Relaxed structures: NbPt2

Films of NbPt2 with (110) faces were cut to different thicknesses. Each has the bulk's composition, and bare surfaces. The in-plane lattice was held at the bulk's, and all atoms relaxed.

NbPt2 (I4/mmm), relaxed in PBEsol:
{"group": "I4/mmm", "cell": {"a": 3.379, "c": 8.381}, "sites": [["Nb", "2a", 0, 0, 0], ["Pt", "4e", 0, 0, 0.337]]}

The (110) surface of NbPt2 (I4/mmm), 4.8 Å film, relaxed in r2SCAN:
6
Lattice="4.8088 0 0 -2.4044 4.2125 0 0 0 15.3891" pbc="T T F"
Nb 2.404 0 6.581
Pt 0 1.34 6.562
Pt 2.404 2.873 6.562
Nb 0 0 8.808
Pt 2.404 1.34 8.827
Pt 0 2.873 8.827

The (110) surface of NbPt2 (I4/mmm), 4.8 Å film, relaxed in PBEsol:
6
Lattice="4.7781 0 0 -2.3891 4.1904 0 0 0 15.3891" pbc="T T F"
Nb 2.389 0 6.582
Pt 0 1.335 6.57
Pt 2.389 2.855 6.57
Nb 0 0 8.807
Pt 2.389 1.335 8.82
Pt 0 2.855 8.82

The (110) surface of NbPt2 (I4/mmm), 7.2 Å film, relaxed in r2SCAN:
9
Lattice="4.8088 0 0 -2.4044 4.2125 0 0 0 17.7781" pbc="T T F"
Nb 2.404 0 6.549
Pt 0 1.36 6.565
Pt 2.404 2.853 6.565
Nb 0 0 8.889
Pt 2.404 1.34 8.889
Pt 0 2.872 8.889
Nb 2.404 0 11.229
Pt 0 1.36 11.213
Pt 2.404 2.853 11.213

The (110) surface of NbPt2 (I4/mmm), 7.2 Å film, relaxed in PBEsol:
9
Lattice="4.7781 0 0 -2.3891 4.1904 0 0 0 17.7781" pbc="T T F"
Nb 2.389 0 6.558
Pt 0 1.355 6.579
Pt 2.389 2.836 6.579
Nb 0 0 8.889
Pt 2.389 1.336 8.889
Pt 0 2.854 8.889
Nb 2.389 0 11.22
Pt 0 1.355 11.199
Pt 2.389 2.836 11.199

The (110) surface of NbPt2 (I4/mmm), 9.6 Å film, relaxed in r2SCAN:
12
Lattice="4.8088 0 0 -2.4044 4.2125 0 0 0 20.1672" pbc="T T F"
Nb 2.404 0 6.548
Pt 0 1.362 6.545
Pt 2.404 2.85 6.545
Nb 0 0 8.851
Pt 2.404 1.352 8.893
Pt 0 2.861 8.893
Nb 2.404 0 11.316
Pt 0 1.352 11.275
Pt 2.404 2.861 11.275
Nb 0 0 13.619
Pt 2.404 1.362 13.622
Pt 0 2.85 13.622

The (110) surface of NbPt2 (I4/mmm), 9.6 Å film, relaxed in PBEsol:
12
Lattice="4.7781 0 0 -2.3891 4.1904 0 0 0 20.1672" pbc="T T F"
Nb 2.389 0 6.566
Pt 0 1.358 6.566
Pt 2.389 2.833 6.566
Nb 0 0 8.86
Pt 2.389 1.348 8.899
Pt 0 2.842 8.899
Nb 2.389 0 11.308
Pt 0 1.348 11.268
Pt 2.389 2.842 11.268
Nb 0 0 13.601
Pt 2.389 1.358 13.602
Pt 0 2.833 13.602

The (110) surface of NbPt2 (I4/mmm), 11.9 Å film, relaxed in r2SCAN:
15
Lattice="4.8088 0 0 -2.4044 4.2125 0 0 0 22.5563" pbc="T T F"
Pt 0 1.359 6.537
Pt 2.404 2.853 6.537
Nb 2.404 0 6.551
Nb 0 0 8.851
Pt 2.404 1.358 8.879
Pt 0 2.855 8.879
Nb 2.404 0 11.278
Pt 0 1.367 11.278
Pt 2.404 2.846 11.278
Nb 0 0 13.705
Pt 2.404 1.358 13.677
Pt 0 2.855 13.677
Nb 2.404 0 16.005
Pt 0 1.359 16.02
Pt 2.404 2.853 16.02

The (110) surface of NbPt2 (I4/mmm), 11.9 Å film, relaxed in PBEsol:
15
Lattice="4.7781 0 0 -2.3891 4.1904 0 0 0 22.5563" pbc="T T F"
Nb 2.389 0 6.575
Pt 0 1.355 6.567
Pt 2.389 2.836 6.567
Nb 0 0 8.868
Pt 2.389 1.354 8.893
Pt 0 2.836 8.893
Nb 2.389 0 11.278
Pt 0 1.363 11.278
Pt 2.389 2.827 11.278
Nb 0 0 13.688
Pt 2.389 1.354 13.663
Pt 0 2.836 13.663
Nb 2.389 0 15.982
Pt 0 1.355 15.99
Pt 2.389 2.836 15.99
